Relaxed structures: amorphous Hf50Mg28Zr22 oxide

A learned potential made each cell by melting and quenching, and DFT then relaxed it at 0 K.

A cell of the glass, with its volume free (Hf18Mg10O62Zr8), relaxed in r2SCAN+rVV10:
98
Lattice="10.6139 0 0 0 10.6139 0 0 0 10.6139" pbc="T T T"
Hf 4.47 7.838 0.046
O 1.635 3.414 0.117
O 3.411 6.091 0.058
O 6.757 4.393 0.162
O 8.218 7.582 0.332
O 2.719 8.96 0.261
O 9.717 0.02 0.36
O 0.119 8.299 0.443
Hf 3.089 1.985 0.526
Mg 1.125 10.105 0.828
O 9.803 3.979 0.924
O 5.979 6.633 0.939
Hf 4.965 4.889 1.17
O 4.847 1.103 1.532
O 1.233 6.159 1.515
O 7.174 10.317 1.659
Mg 8.076 4.008 1.778
Mg 0.935 4.155 1.821
O 4.99 8.786 1.794
O 2.278 0.761 1.894
Mg 9.985 7.263 1.983
Zr 6.965 8.242 2.025
Zr 9.211 0.236 2.278
O 8.075 2.113 2.334
O 2.878 3.17 2.443
O 5.728 3.592 2.534
Mg 3.797 10.178 2.624
O 0.42 9.828 2.681
O 4.095 5.615 2.843
O 8.767 5.728 2.795
Zr 6.302 1.412 2.888
O 8.827 8.749 2.854
O 10.472 1.729 3.39
Zr 2.218 6.323 3.362
O 3.034 8.188 3.639
Hf 1.868 1.826 3.691
O 0.83 4.514 3.805
O 0.371 7.202 3.831
O 6.719 7.943 3.983
Hf 4.463 4.044 4.162
O 5.289 10.497 4.203
O 8.125 0.349 4.254
Hf 1.252 9.133 4.337
O 2.49 0.108 4.379
Hf 9.778 5.504 4.47
Mg 4.945 8.481 4.531
O 5.916 2.385 4.736
Hf 8.394 8.803 4.898
Zr 9.331 1.875 5.126
O 3.027 2.874 5.097
O 8.636 3.816 5.151
O 2.93 5.537 5.151
O 5.694 4.954 5.358
O 10.223 9.646 5.453
O 9.021 6.988 5.767
Hf 6.008 0.672 6.006
O 0.52 2.115 6.041
O 1.736 7.974 6.114
Hf 6.826 3.696 6.302
Hf 1.895 4.047 6.339
O 7.186 9.565 6.314
O 0.189 5.146 6.415
O 4.979 7.818 6.392
O 7.871 1.663 6.614
Hf 3.288 6.97 6.863
Mg 0.6 9.228 7.14
O 5.517 2.387 7.234
O 4.913 10.303 7.342
O 2.055 10.518 7.372
O 3.202 5.099 7.571
Hf 9.834 6.439 7.651
Hf 6.251 8.693 7.949
Hf 0.819 1.355 8.062
O 6.736 4.522 8.122
O 1.743 3.147 8.164
O 10.013 10.443 8.202
O 8.104 7.526 8.252
Mg 8.384 1.054 8.541
O 0.139 7.958 8.551
O 3.029 7.944 8.658
O 9.803 2.374 8.761
Zr 3.387 10.23 8.845
O 9.05 5.251 9.037
O 5.651 7.016 9.029
O 0.953 5.595 9.135
O 7.505 9.931 9.133
Hf 5.776 2.981 9.166
Mg 2.718 4.543 9.372
O 4.352 1.3 9.582
Hf 10.47 3.918 9.745
Hf 7.286 6.102 9.73
Zr 9.262 9.049 9.681
O 5.167 9.404 9.652
O 1.844 0.755 9.849
O 7.096 1.803 9.809
Zr 1.551 7.218 10.217
O 4.234 3.66 10.362
Mg 6.155 0.26 10.572

A cell of the glass, with its volume free (Hf18Mg10O62Zr8), relaxed in r2SCAN+rVV10:
98
Lattice="10.5496 0 0 0 10.5496 0 0 0 10.5496" pbc="T T T"
O 0.15 2.727 0.139
O 0.96 8.573 0.079
O 4.99 10.178 0.074
Zr 9.257 0.944 0.184
O 2.667 3.506 0.351
O 4.871 5.131 0.488
O 5.336 2.397 0.564
Zr 9.073 4.219 0.657
Mg 8.483 7.989 0.767
O 7.211 0.697 0.94
O 1.493 0.706 0.951
O 6.565 7.345 1.028
Hf 2.975 5.499 1.175
O 9.507 6.331 1.34
Zr 4.773 8.673 1.435
O 9.404 9.802 1.411
O 8.755 2.305 1.739
Zr 1.14 9.475 1.808
Hf 1.593 2.627 1.882
O 7.57 4.287 2.108
Hf 6.479 2.44 2.163
O 10.527 4.066 2.348
Hf 6.143 5.725 2.284
O 3.123 9.42 2.34
O 4.259 6.659 2.396
O 1.644 6.83 2.513
Mg 7.788 10.339 2.573
O 2.739 4.286 2.813
O 5.922 9.538 2.843
O 0.304 1.622 3.137
O 5.341 4.016 3.104
O 2.816 1.659 3.245
Zr 10.487 5.973 3.247
Hf 9.319 2.785 3.648
Mg 4.181 0.031 3.671
O 5.328 1.62 3.704
O 7.731 1.553 3.906
O 6.85 6.5 3.939
O 0.617 9.64 3.906
O 8.202 9.2 3.993
Zr 3.068 6.453 4.191
Hf 3.919 3.137 4.258
O 4.442 7.97 4.521
O 9.668 7.105 4.638
Hf 6.418 8.418 4.641
O 1.271 5.292 4.682
Hf 1.318 0.881 4.816
O 9.337 4.499 4.775
Hf 9.721 9.01 5.248
O 10.166 2.067 5.441
O 3.104 0.204 5.475
O 3.925 5.077 5.476
Mg 8.069 6.027 5.476
Hf 6.562 1.255 5.603
O 2.162 2.711 5.558
O 5.649 10.08 5.559
O 2.244 7.477 5.727
Mg 3.583 8.96 5.923
O 4.971 2.551 6.021
Zr 0.599 3.934 5.983
O 7.463 7.823 6.279
O 8.304 10.375 6.354
O 0.461 10.494 6.473
O 7.786 2.285 6.92
Mg 5.307 4.291 6.937
O 7.137 5.087 6.956
Mg 3.594 1.472 7.098
O 9.871 8.382 7.176
Hf 9.521 1.186 7.318
Hf 2.859 6.405 7.347
O 4.213 7.926 7.433
O 1.577 4.808 7.493
O 10.136 3.13 7.778
Hf 8.009 8.854 7.961
O 5.15 0.474 8.123
Hf 7.993 3.925 8.307
O 4.356 5.315 8.394
O 1.497 7.286 8.427
O 2.625 2.45 8.59
O 5.961 3.113 8.628
Hf 0.66 9.033 8.578
O 2.534 9.983 8.567
O 6.367 8.235 8.928
Hf 4.409 9.26 8.903
O 8.045 0.215 8.959
O 0.014 0.506 9.061
Hf 1.164 3.875 9.273
O 9.798 4.923 9.401
O 9.218 8.16 9.491
Mg 1.928 0.963 9.623
Zr 5.759 6.36 9.573
Hf 6.29 1.286 9.663
Mg 4.364 3.558 9.779
O 8.169 2.593 9.89
O 7.376 5.212 9.906
Mg 0.05 6.725 10.052
O 1.562 5.575 10.346
O 4.114 7.628 10.277

A cell of the glass, with its volume free (Hf18Mg10O62Zr8), relaxed in r2SCAN+rVV10:
98
Lattice="10.5964 0 0 0 10.5964 0 0 0 10.5964" pbc="T T T"
O 8.005 7.38 0.112
O 6.599 4.055 0.172
O 10.392 8.451 0.166
Zr 1.81 9.143 0.189
O 8.773 10.459 0.224
Zr 4.646 3.399 0.474
O 4.939 7.117 0.517
O 10.172 2.095 0.579
Hf 1.671 1.683 0.733
O 1.935 7.154 0.774
O 6.396 9.272 0.765
O 3.047 4.543 1.078
O 7.204 1.715 1.49
Hf 8.746 8.71 1.563
Mg 10.267 4.002 1.69
O 8.414 4.793 1.777
O 1.539 10.55 1.763
O 3.546 1.819 1.892
Mg 9.114 1.168 1.972
O 1.253 2.933 2.194
Hf 5.359 8.083 2.245
O 5.109 3.825 2.43
Zr 7.081 3.485 2.543
O 3.181 8.568 2.574
Hf 1.51 7.086 2.831
O 7.371 7.795 2.774
O 10.312 8.226 2.826
Hf 3.387 0.028 2.855
O 0.333 5.414 2.902
O 8.37 10.237 2.92
Zr 2.905 3.794 2.96
O 5.332 10.014 3.151
O 9.253 2.566 3.408
O 2.869 5.771 3.528
O 5.315 6.714 3.644
O 6.566 2.04 4.231
Zr 6.942 0.052 4.307
O 7.386 4.568 4.301
Mg 7.181 6.532 4.306
O 10.579 10.577 4.519
O 3.116 0.771 4.601
O 1.188 3.256 4.812
O 0.906 7.083 4.773
Hf 10.012 8.689 4.841
O 3.859 3.758 4.859
Zr 10.354 5.26 4.852
Hf 10.221 1.831 5.06
Hf 4.173 5.914 5.053
O 8.931 6.703 5.328
O 8.219 9.338 5.558
Hf 7.408 3.197 5.714
Hf 2.749 2.276 5.798
O 3.375 7.632 5.869
O 8.332 1.318 5.985
O 9.363 3.77 6.144
O 6.075 6.266 6.108
O 5.919 10.237 6.119
O 1.035 1.297 6.573
O 0.736 5.397 6.61
O 0.534 8.592 6.585
Mg 4.525 8.945 6.847
O 3.422 5.341 6.943
Mg 8.003 6.821 7.162
Hf 1.921 6.949 7.161
O 6.287 3.689 7.271
Hf 7.563 10.337 7.324
O 3.174 10.217 7.524
O 3.598 2.347 7.563
Hf 1.136 10.158 7.633
Hf 5.266 5.463 7.835
O 7.657 8.505 8.143
O 9.678 10.343 8.106
Zr 10.365 4.621 8.284
O 4.683 7.462 8.325
O 9.589 6.567 8.508
Mg 2.665 3.791 8.639
O 0.669 2.892 8.7
O 7.77 1.251 8.827
O 1.668 8.325 8.815
Hf 4.007 0.797 8.943
O 1.734 5.628 8.909
O 6.903 6.062 8.852
O 5.798 10.089 8.86
Mg 6.876 3.023 9.005
O 8.702 3.66 9.02
Mg 9.345 8.531 9.125
Hf 9.799 1.546 9.3
O 4.325 4.651 9.429
O 1.039 0.36 9.634
Zr 6.137 7.989 9.642
O 5.503 1.866 9.871
O 3.016 2.348 10.007
Mg 0.516 6.687 10.087
Hf 8.204 5.345 10.438
O 10.225 5.036 10.526
Mg 3.33 6.075 10.476
O 3.51 10.237 10.54
Hf 6.848 0.45 10.593

A cell of the glass, with its volume free (Hf18Mg10O62Zr8), relaxed in r2SCAN+rVV10:
98
Lattice="10.6075 0 0 0 10.6075 0 0 0 10.6075" pbc="T T T"
Hf 6.354 9.549 0.008
Zr 7.567 1.945 0.133
O 3.534 2.503 0.128
Hf 1.051 9.199 0.078
O 4.616 4.962 0.174
O 7.102 5.397 0.214
O 1.645 4.88 0.337
O 8.08 0.048 0.821
O 9.561 6.04 0.836
O 3.455 7.3 0.789
O 9.235 3.267 0.9
O 7.622 7.969 0.913
O 0.969 2.179 0.965
Hf 5.648 6.62 1.225
Hf 2.741 1.199 1.527
O 10.19 8.844 1.698
O 5.404 8.906 1.705
O 6.725 2.752 1.773
O 2.022 9.826 1.918
Mg 7.835 4.392 1.965
Zr 2.713 5.781 2.042
Mg 3.572 8.668 2.284
Hf 8.962 7.196 2.371
Hf 0.244 3.008 2.635
O 4.555 5.496 2.727
O 7.15 6.191 2.662
Zr 8.8 10.489 2.72
O 4.277 1.135 2.791
O 1.358 4.664 3.074
O 2.312 7.415 3.248
O 6.957 0.381 3.281
O 9.356 4.364 3.322
Mg 0.779 8.693 3.284
O 1.756 1.773 3.374
O 7.977 8.728 3.408
Hf 5.938 2.07 3.539
O 9.487 1.774 3.655
Mg 6.048 9.277 3.706
O 10.094 7.227 4.038
O 6.723 4.008 4.052
O 4.979 7.667 4.077
O 10.138 9.851 4.287
Hf 5.934 5.953 4.378
Mg 0.619 5.709 4.678
Hf 8.534 3.4 4.902
O 3.826 9.933 4.877
Hf 2.999 1.201 5.016
O 4.491 2.444 5.009
Mg 3.3 8.018 5.089
Mg 10.216 0.794 5.428
O 7.152 1.913 5.364
O 7.608 6.646 5.394
Zr 8.69 8.61 5.406
O 6.726 9.329 5.697
O 2.063 4.084 5.788
O 4.832 5.205 5.875
O 1.835 6.898 5.902
O 10 4.717 5.985
O 1.286 1.483 6.067
O 9.516 2.324 6.444
Mg 5.453 3.379 6.35
O 9.129 10.263 6.643
O 7.433 4.015 6.724
Zr 3.007 5.549 6.698
Zr 5.098 9.867 6.775
Hf 8.53 5.77 6.958
O 4.08 8.036 7.032
O 3.59 0.651 7.054
Hf 0.772 3.192 7.079
O 9.53 7.627 7.057
Hf 7.727 1.975 7.464
O 5.979 1.02 7.604
O 1.569 5.06 8.22
O 4.704 3.373 8.333
O 7.071 6.209 8.282
Mg 0.519 6.964 8.256
O 2.291 2.519 8.494
O 4.024 5.823 8.555
Hf 9.262 9.765 8.55
O 9.576 5.635 8.818
O 10.429 3.002 8.937
O 8.437 0.933 9.003
Zr 4.143 1.253 8.983
O 4.806 9.681 8.972
Hf 3.907 7.823 9.068
O 7.567 8.908 9.054
O 7.222 3.193 9.159
Hf 5.951 4.823 9.215
O 1.928 8.045 9.245
Hf 3.04 4.162 9.593
O 10.049 8.134 9.636
Mg 1.04 1.603 9.692
O 0.132 10.561 9.651
Zr 8.235 7.026 9.859
O 5.678 7.511 10.018
O 2.607 0.173 10.247
Hf 10.343 4.455 10.285
O 5.804 0.915 10.396

A cell of the glass, with its volume free (Hf19Mg11O65Zr8), relaxed in r2SCAN+rVV10:
103
Lattice="10.6749 0 0 0 10.6749 0 0 0 10.6749" pbc="T T T"
O 0.782 0.449 0.078
O 7.785 2.026 0.07
Hf 9.805 1.525 0.328
O 2.891 2.081 0.3
O 1.92 4.97 0.478
Mg 3.926 0.304 0.559
O 9.282 7.854 0.559
Hf 0.058 9.181 0.573
Hf 5.325 7.826 0.845
O 6.53 9.519 0.908
O 10.175 5.249 1.01
O 5.624 1.184 1.064
Zr 3.453 3.982 1.136
Zr 8.348 6.086 1.146
O 1.59 7.794 1.059
Hf 6.666 3.29 1.268
Mg 1.653 1.411 1.898
O 10.491 2.209 2.009
O 2.772 10.513 1.995
Mg 1.122 5.948 2.058
O 8.002 4.348 2.283
O 6.395 6.677 2.359
O 5.168 4.101 2.465
O 4.082 7.818 2.453
Hf 6.616 0.037 2.626
O 0.261 9.643 2.658
O 2.895 2.795 2.771
O 2.939 5.406 2.8
Hf 2.328 8.79 2.768
Mg 9.667 3.673 3.007
O 6.771 2.097 3.061
O 9.104 6.863 3.092
O 8.45 0.173 3.519
O 0.49 4.749 3.635
Hf 4.702 6.038 3.597
O 4.972 0.436 3.726
O 6.427 8.984 3.745
Hf 4.842 2.575 3.913
O 1.303 7.482 3.981
Zr 7.631 7.324 4.243
Hf 2.206 3.993 4.407
Hf 10.064 10.103 4.488
Mg 10.485 6.304 4.627
O 2.938 9.555 4.701
O 0.573 1.141 4.754
Mg 7.714 1.599 4.768
O 8.974 3.1 4.839
O 4.191 4.359 4.784
O 6.344 5.829 4.975
O 3.232 2.047 5.08
O 4.234 7.443 5.119
Hf 5.009 9.568 5.128
O 8.73 8.724 5.415
O 6.221 2.856 5.558
O 8.784 5.921 5.594
Hf 2.25 0.492 5.826
O 2.303 5.675 5.776
O 6.468 0.376 5.864
Zr 2.129 7.731 5.902
O 0.831 9.514 6.013
Hf 10.211 2.413 6.236
O 1.248 3.434 6.185
Hf 7.463 4.422 6.249
O 9.197 0.565 6.277
O 0.279 7.052 6.526
O 6.208 8.553 6.477
Mg 5.444 6.752 6.581
O 4.129 0.063 6.761
Hf 7.674 9.917 7.055
Hf 5.57 1.821 7.272
O 9.009 3.602 7.319
Hf 9.211 6.895 7.393
Zr 2.733 4.642 7.466
O 7.171 6.053 7.613
O 1.331 0.822 7.674
O 3.798 2.782 7.683
O 4.486 5.586 7.816
O 3.159 8.238 7.779
Mg 0.244 9.737 7.893
O 6.436 3.612 8.008
O 9.086 8.796 8.134
O 7.292 1.142 8.23
Mg 4.583 9.539 8.391
O 1.793 5.978 8.722
O 6.594 9.461 8.846
O 1.702 3.474 8.87
Zr 2.626 1.777 8.993
Mg 8.139 3.179 9.036
O 9.67 5.966 9.014
O 4.726 0.796 9.223
Zr 5.893 5.353 9.342
O 0.94 8.77 9.441
O 10.017 2.966 9.708
Hf 2.573 7.587 9.662
Zr 0.331 4.769 9.87
Mg 8.04 8.575 9.937
Hf 6.672 0.43 10.103
O 7.537 4.575 10.446
O 4.286 6.433 10.449
O 6.853 7.005 10.371
O 4.008 9.058 10.352
O 5.103 3.837 10.561
O 8.883 10.376 10.554

A cell of the glass, with its volume free (Hf18Mg10O62Zr8), relaxed in r2SCAN+rVV10:
98
Lattice="10.7792 0 0 0 10.7792 0 0 0 10.7792" pbc="T T T"
Mg 3.158 7.979 0.013
O 1.109 0.832 0.231
Hf 2.745 4.89 0.424
Zr 9.824 0.695 0.517
O 4.706 0.812 0.624
O 3.915 3.229 0.635
O 1.351 3.416 0.712
O 10.223 5.332 0.782
O 9.656 2.827 0.89
O 6.474 4.546 0.914
O 3.997 6.406 0.896
O 9.345 7.805 1.007
O 1.335 8.012 0.991
Mg 5.967 6.438 1.189
Mg 5.268 9.765 1.307
Hf 1.874 10.045 1.429
Hf 7.684 3.061 1.637
O 6.859 8.262 1.554
O 8.108 0.926 1.682
O 3.605 8.858 1.664
O 10.623 10.119 1.901
Zr 0.187 4.151 2.297
O 1.982 5.425 2.258
Mg 4.221 2.174 2.37
O 2.753 0.71 2.513
O 6.179 2.285 2.8
Hf 9.869 8.381 2.817
Zr 3.371 7.078 2.954
O 8.839 3.852 3.142
O 5.397 6.822 3.141
O 5.725 9.934 3.243
O 0.257 2.304 3.322
Hf 7.078 0.625 3.535
O 8.442 9.65 3.648
Hf 6.838 8.1 3.711
O 2.963 3.082 3.797
O 8.65 7.12 3.925
O 0.526 7.551 3.905
O 3.164 8.762 4.121
Hf 1.881 1.32 4.235
O 0.203 4.746 4.331
O 8.682 1.385 4.533
O 0.759 10.456 4.57
O 3.291 6.075 4.705
Zr 9.768 2.981 4.83
Mg 9.684 10.552 4.93
Zr 2.301 4.502 5.107
Mg 1.458 8.742 5.206
Zr 4.356 9.834 5.337
O 6.154 0.59 5.377
O 3.436 0.868 5.516
Hf 10.304 6.417 5.48
O 6.2 8.718 5.516
O 0.946 2.417 5.832
O 10.587 8.155 6.416
O 8.744 5.787 6.537
O 1.081 5.578 6.551
O 2.775 9.143 6.566
O 8.939 10.287 6.636
O 3.427 3.9 6.752
Hf 6.986 10.299 6.836
O 9.387 2.636 6.885
Mg 3.787 1.936 7.182
Mg 4.898 4.963 7.435
O 5.926 6.558 7.419
O 5.027 9.918 7.534
Hf 0.434 1.758 7.705
O 0.364 10.545 7.856
Hf 9.756 9.037 8.04
Mg 2.124 4.945 8.115
O 7.575 8.631 8.122
O 7.067 1.011 8.164
Hf 7.786 6.037 8.239
O 2.44 1.01 8.335
O 6.555 4.145 8.271
Zr 2.205 9.628 8.367
Hf 8.095 2.682 8.453
Zr 5.408 8.16 8.531
O 1.211 3.296 8.708
O 3.503 7.901 8.928
O 4.631 2.094 9.068
O 8.95 4.519 9.122
O 0.719 8.403 9.115
O 9.212 7.257 9.244
O 9.836 1.925 9.338
O 3.951 4.875 9.292
Mg 6.011 0.723 9.833
O 1.322 5.6 9.853
O 6.618 6.848 9.955
O 9.103 10.016 10.02
Hf 5.474 3.73 10.084
Hf 10.598 3.836 10.111
O 6.041 9.519 10.166
Hf 3.082 1.414 10.334
O 2.872 10.073 10.326
O 7.109 2.425 10.363
Hf 7.799 8.458 10.528
Hf 0.049 7.082 10.557
